Relaxed point defects in Ti3Ga2N (P4132)

Each is one defect in a periodic cell, named by the atoms that it adds and removes. Nearby atoms may have rearranged, and its site needn't be the most stable one. Unless it was free, the lattice is the bulk crystal's, which may come from another functional.

One interstitial N atom (Ga32N17Ti48), relaxed in PBEsol with the lattice free:
97
Lattice="-6.8166 -6.8169 -6.7853 -6.7987 -6.8148 6.7654 -6.8151 6.8333 6.7675" pbc="T T T"
Ti -8.235 -7.094 -4.277
Ti -5.831 -5.604 -3.673
N -6.294 -3.831 -3.416
Ti -9.419 -4.857 -3.148
N -7.674 -6.002 -2.579
Ti -4.765 -3.091 -2.558
Ti -7.079 -4.258 -1.559
Ga -11.444 -5.585 -1.254
Ti -8.787 -6.544 -0.871
N -5.948 -2.52 -0.905
N -12.757 -9.412 -0.826
Ga -9.732 -3.899 -0.509
Ti -11.091 -8.259 -0.284
Ti -11.059 -1.43 -0.316
Ti -4.249 -1.414 -0.289
Ti -7.651 -1.986 0.22
Ga -13.153 -6.319 0.43
Ga -13.148 0.494 0.468
N -9.356 -7.661 0.809
Ti -12.187 -3.677 0.813
Ti -5.379 -3.686 0.782
N -9.347 -0.865 0.819
N -2.557 -0.86 0.828
Ti -12.233 -10.488 1.02
Ga -8.022 -4.633 1.175
Ti -10.48 -5.957 1.389
Ti -10.478 0.819 1.379
Ti -3.69 0.845 1.398
Ti -9.918 -2.572 1.93
Ti -3.133 -2.563 1.945
Ti -9.917 -9.331 1.952
Ga -12.375 -7.963 2.139
Ga -12.377 -1.286 2.118
Ga -5.578 -1.233 2.142
Ti -8.219 -7.085 2.515
Ti -15.067 -7.015 2.486
N -11.053 -4.259 2.508
N -4.263 -4.248 2.511
Ti -8.221 -0.276 2.519
N -10.865 2.519 2.476
Ga -14.381 -9.454 2.757
Ga -14.103 -2.926 2.883
Ga -7.264 -2.94 2.884
Ti -12.761 -5.364 3.077
Ti -5.952 -5.382 3.094
Ti -5.962 1.429 3.092
Ti -16.191 -4.806 3.627
Ti -9.346 -4.832 3.63
Ti -9.33 1.974 3.641
Ga -10.66 -7.27 3.843
Ga -10.65 -0.513 3.84
Ga -3.884 -0.49 3.853
N -7.645 -5.954 4.216
N -14.489 -5.926 4.195
Ti -11.635 -3.132 4.202
Ti -4.825 -3.129 4.226
N -7.638 0.846 4.22
Ti -4.839 3.691 4.213
Ga -15.853 -8.946 4.62
Ga -15.809 -2.171 4.574
Ga -8.963 -2.182 4.571
Ti -13.343 -7.575 4.791
Ti -13.352 -0.866 4.784
Ti -6.519 -0.862 4.79
Ti -13.898 -4.243 5.32
Ti -7.073 2.567 5.338
Ti -7.067 -4.263 5.362
Ga -18.253 -5.57 5.532
Ga -11.444 -5.575 5.523
Ga -11.412 1.214 5.549
Ti -15.603 -6.515 5.91
Ti -8.775 -6.535 5.904
N -12.773 -2.548 5.898
Ti -8.773 0.278 5.906
N -5.954 4.275 5.903
Ga -9.759 -3.872 6.247
Ga -16.565 -3.86 6.279
Ga -9.724 2.947 6.271
Ti -11.082 -1.419 6.472
Ti -14.485 -1.968 7.016
Ti -7.67 -1.972 7.013
Ti -7.656 4.846 7.027
Ga -13.133 -6.334 7.225
Ga -13.151 0.484 7.215
Ti -12.194 -3.674 7.585
N -9.389 -0.822 7.576
Ga -14.826 -4.632 7.942
Ga -8.092 -4.647 7.93
Ga -8.035 2.207 7.966
Ti -10.502 0.882 8.16
Ti -9.984 -2.54 8.695
Ga -12.401 -1.213 8.916
N -11.071 -4.257 9.279
Ga -14.086 -2.93 9.652
Ga -10.699 -0.439 10.595
Ga -15.756 -2.149 11.35
Ti -13.33 -0.824 11.558
